Relaxed surfaces of SiBe19S19 (P3)

Miller indices refer to the conventional cell with roughly a = 12.5 Å, c = 8.5 Å. A slab's termination, or an adsorbate's site, needn't be the most stable one. Unless it was free, the lattice is the bulk crystal's, which may come from another functional.

A (10-11) slab (76 Be, 76 S and 4 Si atoms), relaxed in r2SCAN with the first 56 atoms held:
156
Lattice="12.4742 0 0 6.2371 13.7292 0 0 0 26.9057" pbc="T T F"
S 4.297 3.242 11.095
Be 7.187 8.909 11.154
Be 6.237 4.144 11.344
S 9.582 12.208 11.285
S 8.664 7.434 11.457
Be 11.431 13.184 11.508
S 7.689 2.577 11.617
Be 10.543 8.222 11.572
S 12.961 11.563 11.782
Be 9.56 3.476 11.891
S 11.978 6.745 11.969
Be 14.977 12.461 12.031
S 11.035 1.952 12.145
Be 13.901 7.535 12.111
S 16.329 10.898 12.313
Be 12.947 2.812 12.38
S 2.842 6.114 12.492
Be 5.784 11.771 12.53
S 1.917 1.302 12.655
Be 4.808 6.982 12.705
S 7.206 10.232 12.813
Be 3.828 2.23 12.868
Si 6.237 5.452 13.011
Be 9.041 11.193 13.025
S 5.27 0.677 13.19
Be 8.158 6.312 13.231
S 10.528 9.574 13.342
Be 7.201 1.573 13.379
S 9.636 4.789 13.527
Si 12.474 10.452 13.552
S 8.645 0.007 13.684
Be 11.513 5.608 13.744
Be 10.581 0.876 13.898
S 13.934 8.91 13.863
S 12.968 4.125 14.028
Be 15.95 9.869 14.108
Be 2.414 4.993 14.226
S 18.234 13.069 14.194
Be 1.42 0.231 14.404
S 4.775 8.316 14.378
S 3.811 3.464 14.567
Be 6.723 9.146 14.587
S 9.102 12.424 14.714
Be 5.745 4.364 14.759
S 8.19 7.647 14.902
Be 10.953 13.362 14.887
S 7.205 2.807 15.085
Be 9.111 3.699 15.241
Be 10.042 8.447 15.223
S 12.474 11.782 15.248
S 11.512 6.955 15.405
Be 14.505 12.669 15.431
S 10.556 2.184 15.551
Be 13.404 7.782 15.701
Be 12.474 3.039 15.77
S 15.846 11.129 15.76
Si 13.346 6.062 6.515
S 15.833 13.194 6.78
S 14.796 8.056 6.966
S 14.042 3.928 7.124
S 6.715 12.566 7.299
Be 11.318 0.042 7.42
S 5.785 7.687 7.464
Be 4.143 8.836 7.599
S 4.848 3.014 7.662
S 10.037 11.959 7.821
Be 3.381 4.348 7.876
S 9.116 7.133 7.96
Be 8.474 13.231 7.977
Be 7.542 8.406 8.134
S 8.129 2.35 8.167
S 13.377 11.302 8.337
Be 6.62 3.655 8.369
Be 15.29 12.193 8.415
Be 11.846 12.57 8.477
S 12.452 6.566 8.634
Be 10.847 7.851 8.617
S 11.519 1.767 8.671
Be 9.885 2.987 8.82
Be 14.415 7.402 8.843
S 16.723 10.554 8.81
Be 13.419 2.727 8.872
Be 6.176 11.482 8.986
S 2.361 1.143 9.198
S 3.4 5.883 9.209
Be 5.317 6.75 9.285
Be 4.307 1.97 9.397
S 7.657 10.008 9.399
Be 9.563 10.914 9.547
S 6.75 5.251 9.612
S 5.75 0.443 9.762
Be 8.659 6.108 9.761
Be 7.726 1.273 9.928
S 11.03 9.403 9.912
Be 12.999 10.198 9.979
S 10.075 4.565 10.112
S 15.37 13.465 10.248
Be 12.003 5.367 10.337
Be 11.036 0.631 10.483
S 14.405 8.724 10.469
S 13.441 3.906 10.623
Be 16.342 9.588 10.627
S 6.222 12.818 10.745
Be 2.895 4.772 10.888
Be 1.873 0.026 10.975
S 5.285 8.069 10.956
S 14.855 6.294 15.895
Be 17.771 12.016 15.96
S 1.426 1.505 16.089
Be 4.301 7.167 16.072
S 6.709 10.478 16.196
Be 3.36 2.399 16.331
S 5.735 5.667 16.414
Be 8.589 11.351 16.473
S 4.785 0.849 16.597
Be 7.634 6.482 16.602
S 10.073 9.84 16.788
Be 6.67 1.791 16.893
S 9.121 5.012 16.912
S 8.154 0.208 17.109
Be 11.97 10.666 17.148
Be 11.017 5.864 17.212
S 13.421 9.152 17.277
Be 10.085 1.058 17.383
S 12.476 4.358 17.435
Be 15.35 10.022 17.554
Be 14.402 5.199 17.73
S 4.285 8.487 17.684
S 17.757 13.211 17.681
Be 0.934 0.435 17.893
Be 6.224 9.439 17.942
S 3.402 3.73 18.003
S 8.635 12.618 18.129
S 7.688 7.842 18.201
Be 9.632 8.418 18.192
Be 8.64 3.572 18.303
Be 5.38 4.646 18.289
S 6.728 3.072 18.536
Be 13.947 12.491 18.512
Be 10.667 13.554 18.503
Be 12.926 7.72 18.664
S 12.024 11.944 18.71
Be 11.984 2.907 18.801
S 11.002 7.149 18.892
S 10.065 2.34 19.026
Be 3.745 7.119 19.141
Be 17.344 11.62 19.062
S 15.35 11.222 19.227
Be 2.886 2.207 19.353
S 14.327 6.495 19.382
Be 7.665 11.44 19.391
S 0.917 1.695 19.539
Be 6.307 7.865 19.743
S 5.272 6.122 19.935
S 4.266 1.038 20.068
Si 6.243 10.13 20.126

A (10-11) slab (76 Be, 76 S and 4 Si atoms), relaxed in r2SCAN with the first 56 atoms held:
156
Lattice="12.4742 0 0 6.2371 13.7292 0 0 0 26.9902" pbc="T T F"
S 2.389 1.079 11.178
Be 5.323 6.759 11.271
Be 4.318 1.965 11.406
S 7.662 10.012 11.366
S 6.725 5.221 11.498
Be 9.552 10.902 11.547
S 5.746 0.426 11.753
Be 8.595 6.1 11.784
Be 7.67 1.302 11.926
S 11.043 9.373 11.863
Be 12.979 10.167 12.001
S 10.07 4.583 12.082
S 15.353 13.488 12.214
Be 11.965 5.366 12.345
S 14.402 8.697 12.393
Be 11.027 0.632 12.454
S 13.438 3.913 12.576
Be 16.358 9.591 12.575
S 6.237 12.849 12.728
Be 2.916 4.786 12.814
Be 1.901 0.014 12.939
S 5.264 8.097 12.888
S 4.297 3.242 13.051
Be 7.187 8.909 13.109
S 9.582 12.208 13.241
Be 6.237 4.144 13.299
S 8.664 7.434 13.412
Be 10.543 8.222 13.527
Be 11.431 13.184 13.463
S 7.689 2.577 13.572
S 12.961 11.563 13.737
Be 9.56 3.476 13.846
S 11.978 6.745 13.924
Be 14.977 12.461 13.986
S 11.035 1.952 14.1
Be 13.901 7.535 14.066
Be 12.947 2.812 14.335
S 16.329 10.898 14.269
S 2.842 6.114 14.447
Be 5.784 11.771 14.486
S 1.917 1.302 14.61
Be 4.808 6.982 14.66
Be 3.828 2.23 14.823
S 7.206 10.232 14.768
Si 6.237 5.452 14.967
Be 9.041 11.193 14.98
S 5.27 0.677 15.145
Be 8.158 6.312 15.186
Be 7.201 1.573 15.334
S 10.528 9.574 15.298
S 9.636 4.789 15.482
Si 12.474 10.452 15.507
S 8.645 0.007 15.639
Be 11.513 5.608 15.699
S 13.934 8.91 15.818
Be 10.581 0.876 15.854
S 13.021 6.212 7.028
S 11.965 1.403 7.198
S 13.598 11.769 7.166
S 17.123 10.482 7.375
Be 10.209 2.337 7.58
S 3.876 5.604 7.576
Be 15.578 11.839 7.632
S 2.788 0.759 7.679
Be 1.264 2.033 7.825
Be 14.81 6.885 7.758
S 8.067 9.788 7.878
S 7.184 4.943 8.025
Be 6.485 11.055 8.039
Si 6.606 0.157 8.114
Be 4.715 1.234 8.093
Be 5.664 6.25 8.249
Be 8.498 1.281 8.408
S 11.435 9.202 8.39
Be 9.869 10.449 8.545
S 10.492 4.263 8.565
Be 13.207 10.281 8.61
Si 12.456 5.262 8.745
Be 8.899 5.632 8.724
S 14.795 8.562 8.93
S 15.937 13.323 8.943
Be 11.57 0.38 8.995
Be 16.736 9.384 9.102
S 13.914 3.654 9.18
Be 3.477 4.529 9.311
S 6.737 12.609 9.352
S 5.733 7.866 9.488
Be 8.648 13.482 9.464
S 4.823 2.921 9.585
Be 7.651 8.734 9.622
Be 6.732 3.869 9.808
S 10.089 12.01 9.85
S 9.119 7.199 9.992
Be 12.087 12.925 10.012
Be 11.03 8.15 10.096
S 8.163 2.4 10.234
S 13.441 11.341 10.43
Be 10.039 3.205 10.479
S 12.486 6.545 10.545
Be 15.371 12.184 10.575
S 11.52 1.726 10.718
Be 14.471 7.433 10.686
S 16.791 10.653 10.855
Be 13.405 2.561 10.98
S 3.383 5.857 11.027
Be 6.226 11.53 11.075
S 12.948 4.105 16.019
Be 15.902 9.865 16.01
S 18.218 13.063 16.137
Be 2.351 5.031 16.173
Be 1.419 0.212 16.357
S 4.729 8.306 16.35
Be 6.671 9.143 16.473
S 3.763 3.484 16.643
Be 5.756 4.274 16.656
S 9.082 12.419 16.682
S 8.149 7.733 16.807
Be 10.884 13.43 16.904
S 7.169 2.768 17.05
Be 9.085 3.673 17.22
S 12.446 11.78 17.204
Be 9.999 8.513 17.267
Be 7.422 5.901 17.414
S 11.46 6.988 17.358
Be 14.434 12.699 17.417
S 10.516 2.142 17.521
Be 13.327 7.812 17.729
S 15.804 11.13 17.671
Be 12.413 3.001 17.811
S 14.799 6.327 17.898
Be 17.74 12.044 17.922
S 1.338 1.437 18.061
Be 4.289 7.216 18.117
S 6.738 10.501 18.113
Be 6.681 1.349 18.401
Be 3.239 2.178 18.413
S 4.774 0.787 18.637
Be 4.28 4.391 18.582
Be 10.831 5.51 18.648
S 5.688 5.75 18.617
Be 8.752 11.45 18.642
S 8.896 5.013 18.737
Be 11.919 10.327 18.664
Be 10.012 0.709 18.889
S 10.044 9.799 18.857
S 8.092 0.107 19.134
Be 15.254 9.742 19.064
Be 14.171 4.828 19.234
S 13.371 9.125 19.336
Be 5.621 9.571 19.339
S 12.259 4.308 19.455
Be 7.129 13.679 19.484
S 17.624 13.19 19.635
S 4.156 8.501 19.898
S 3.148 3.624 19.96
S 8.492 12.556 20.244

A (10-10) slab (38 Be, 38 S and 2 Si atoms), relaxed in r2SCAN with the first 30 atoms held:
78
Lattice="8.4728 0 0 0 12.4742 0 0 0 25.3242" pbc="T T F"
Be 2.827 12.001 10.742
S 4.934 11.981 10.725
Be 5.656 6.729 10.989
S 7.796 6.728 11.026
Be 0.001 1.447 11.296
S 2.111 1.44 11.273
Be 2.851 8.647 11.501
S 4.949 8.664 11.579
Be 5.625 3.363 11.81
S 7.746 3.358 11.835
Be 0.001 10.574 12.082
S 2.111 10.557 12.1
Be 2.848 5.273 12.333
S 4.952 5.269 12.416
Be 5.635 0 12.655
S 7.756 0 12.655
Be 0.069 7.281 12.846
S 2.147 7.204 12.922
Be 2.827 1.893 13.203
S 4.934 1.918 13.193
S 7.764 9.13 13.476
Be 5.626 9.16 13.459
Be 0.034 3.734 13.737
S 2.122 3.829 13.754
S 4.934 11.049 14.048
Be 2.827 11.054 14.021
Be 5.53 5.733 14.317
S 7.757 5.75 14.29
Be 0.001 0.453 14.588
S 2.111 0.477 14.593
S 4.965 0.707 7.318
Be 4.923 11.327 7.646
Be 3.013 0.738 7.877
S 2.169 2.493 7.89
S 4.881 9.503 8.146
Be 0.255 2.543 8.439
S 7.919 4.318 8.453
Be 2.973 9.671 8.65
S 2.087 11.53 8.714
Si 5.207 6.454 8.807
Be 5.956 4.499 8.896
S 7.741 0.951 9.313
Be 0.128 11.632 9.255
Be 5.611 1.019 9.365
Be 3.185 6.343 9.361
S 2.028 8.146 9.536
Be 2.865 2.95 9.85
Be 8.458 8.169 9.834
S 4.968 2.897 9.875
Be 5.571 10.02 10.145
S 7.707 10.056 10.096
Be 0.031 4.802 10.388
S 2.158 4.837 10.413
S 4.918 7.689 14.84
Be 2.802 7.66 14.869
Be 5.639 2.543 15.089
S 7.77 2.379 15.156
Be 0.019 9.574 15.432
S 2.114 9.592 15.391
Be 2.869 4.249 15.728
S 4.932 4.351 15.724
Be 5.639 11.489 16.001
S 7.768 11.491 15.99
Si 0.024 6.162 16.327
S 2.162 6.268 16.277
S 4.91 0.968 16.443
Be 5.783 8.49 16.485
Be 2.735 1.039 16.614
S 7.781 8.172 16.862
Be 3.01 10.439 17.024
S 2.182 2.906 17.138
Be 0.149 3.008 17.105
S 4.971 10.087 17.41
Be 0.252 12.365 17.606
S 7.83 4.831 17.734
Be 6.232 1.401 17.76
S 2.176 11.993 17.982
S 7.916 1.477 18.599

A (11-20) slab (76 Be, 76 S and 4 Si atoms), relaxed in r2SCAN with the first 60 atoms held:
156
Lattice="8.4728 0 0 0 21.606 0 0 0 25.8088" pbc="T T F"
S 4.952 2.759 10.746
Be 0.034 9.895 10.707
Be 2.848 2.796 10.82
S 2.122 9.969 10.769
Be 5.625 17.16 10.778
S 7.746 17.185 10.782
Be 5.626 8.005 11.218
S 7.764 8.022 11.248
Be 2.851 15.267 11.227
S 2.147 0.83 11.275
S 4.949 15.243 11.303
Be 0.069 0.802 11.379
Be 2.851 6.047 11.731
S 4.949 6.125 11.714
S 2.147 13.308 11.736
Be 0.069 13.412 11.709
Be 5.626 20.474 11.788
S 7.764 20.491 11.758
Be 0 4.147 12.222
S 2.081 4.158 12.201
Be 5.53 11.336 12.209
S 7.757 11.364 12.194
S 4.934 18.543 12.223
Be 2.827 18.552 12.248
Be 2.837 9.337 12.619
Be 5.656 2.208 12.712
S 7.796 2.191 12.679
S 4.93 9.403 12.709
Be 0.001 16.646 12.694
S 2.111 16.623 12.701
Be 0.069 7.392 13.097
S 4.949 0.237 13.168
Be 2.851 0.291 13.227
S 2.147 7.468 13.174
Be 5.626 14.733 13.179
S 7.764 14.698 13.179
Be 5.656 5.535 13.649
S 4.93 12.743 13.645
Be 2.837 12.854 13.632
S 7.796 5.572 13.65
Be 0.001 19.938 13.687
S 2.111 19.943 13.664
Be 2.833 3.601 14.141
Si 4.953 3.601 14.141
S 2.146 10.803 14.141
Si 8.464 10.803 14.141
Be 5.635 18.005 14.141
S 7.756 18.005 14.141
S 2.081 1.642 14.629
Be 0 1.666 14.627
S 7.757 8.836 14.628
Be 5.53 8.864 14.645
Be 2.827 16.092 14.614
S 4.934 16.075 14.634
Be 2.848 6.88 15.104
S 4.952 6.962 15.109
S 2.122 14.14 15.104
Be 0.034 14.23 15.071
Be 5.625 21.34 15.09
S 7.746 21.323 15.11
S 7.856 3.738 6.883
S 2.203 18.209 6.865
S 4.921 11.784 7.084
Be 5.994 3.581 7.341
S 2.213 9.237 7.338
S 7.936 16.2 7.349
S 4.981 1.844 7.355
Be 3.043 11.099 7.417
Be 0.353 18.04 7.355
Si 8.421 0.26 7.492
Be 5.992 15.973 7.648
Si 4.811 14.11 7.695
S 7.858 7.25 7.815
Be 0.254 9.055 7.832
S 2.168 0.036 7.89
Be 3.06 1.834 7.887
S 5.004 5.294 8.288
Be 5.919 7.136 8.3
Be 2.827 14.35 8.283
S 1.97 12.506 8.428
S 7.813 19.624 8.361
Be 8.405 3.339 8.746
Be 2.808 17.779 8.686
Be 3.041 5.155 8.78
S 7.71 10.555 8.843
Be 5.565 10.709 8.784
S 4.99 17.563 8.782
Be 5.832 19.437 8.785
S 2.127 3.374 8.859
Be 0.041 12.389 8.85
Be 2.857 8.59 9.226
Be 5.661 1.373 9.284
S 4.958 8.685 9.258
Be 8.469 15.84 9.303
S 7.789 1.378 9.424
S 2.09 15.828 9.406
Be 8.47 6.601 9.732
S 2.139 6.684 9.783
Be 5.527 13.873 9.818
Be 2.789 21.037 9.809
S 4.951 20.986 9.801
S 7.703 13.875 9.887
S 7.768 4.721 10.288
Be 2.819 11.913 10.34
Be 0.048 19.137 10.332
S 2.146 19.089 10.307
Be 5.682 4.673 10.354
S 4.917 11.913 10.368
Be 8.419 4.974 15.51
Be 5.599 12.181 15.532
Be 2.864 19.415 15.538
S 7.761 12.219 15.595
S 4.96 19.363 15.588
S 2.07 5.044 15.727
S 2.124 17.466 16.047
S 7.809 3.061 16.124
Be 5.674 3.307 16.132
S 4.917 10.295 16.071
Be 8.464 17.569 16.095
Be 2.807 10.276 16.256
Be 2.757 1.193 16.529
S 7.77 15.52 16.536
S 2.136 8.331 16.571
Be 5.632 15.649 16.55
S 4.925 0.976 16.679
Be 0.032 8.338 16.707
S 4.898 13.596 16.926
S 2.118 20.774 16.946
S 7.741 6.425 16.953
Be 2.709 13.541 17.116
Be 8.428 20.708 17.099
Be 5.578 6.301 17.161
Be 1.052 5.704 17.493
S 2.132 11.629 17.604
Be 3.04 16.584 17.645
Be 5.745 18.79 17.561
S 7.817 18.785 17.57
Be 0.281 2.151 17.691
Be 5.826 9.334 17.682
Be 0.094 11.53 17.703
Be 3.09 4.295 17.807
S 5.103 4.421 17.762
Be 3.885 21.024 17.796
S 2.224 2.433 18.105
S 7.764 9.689 18.074
Be 0.26 14.686 18.137
S 4.983 16.844 18.06
Be 6.045 0.133 18.244
Be 3.084 7.384 18.189
Be 6.205 13.475 18.319
S 2.183 14.966 18.53
S 7.948 0.524 18.569
S 4.993 7.781 18.581
S 2.197 5.804 19.051
S 7.881 13.069 19.086
S 5.08 20.18 19.067
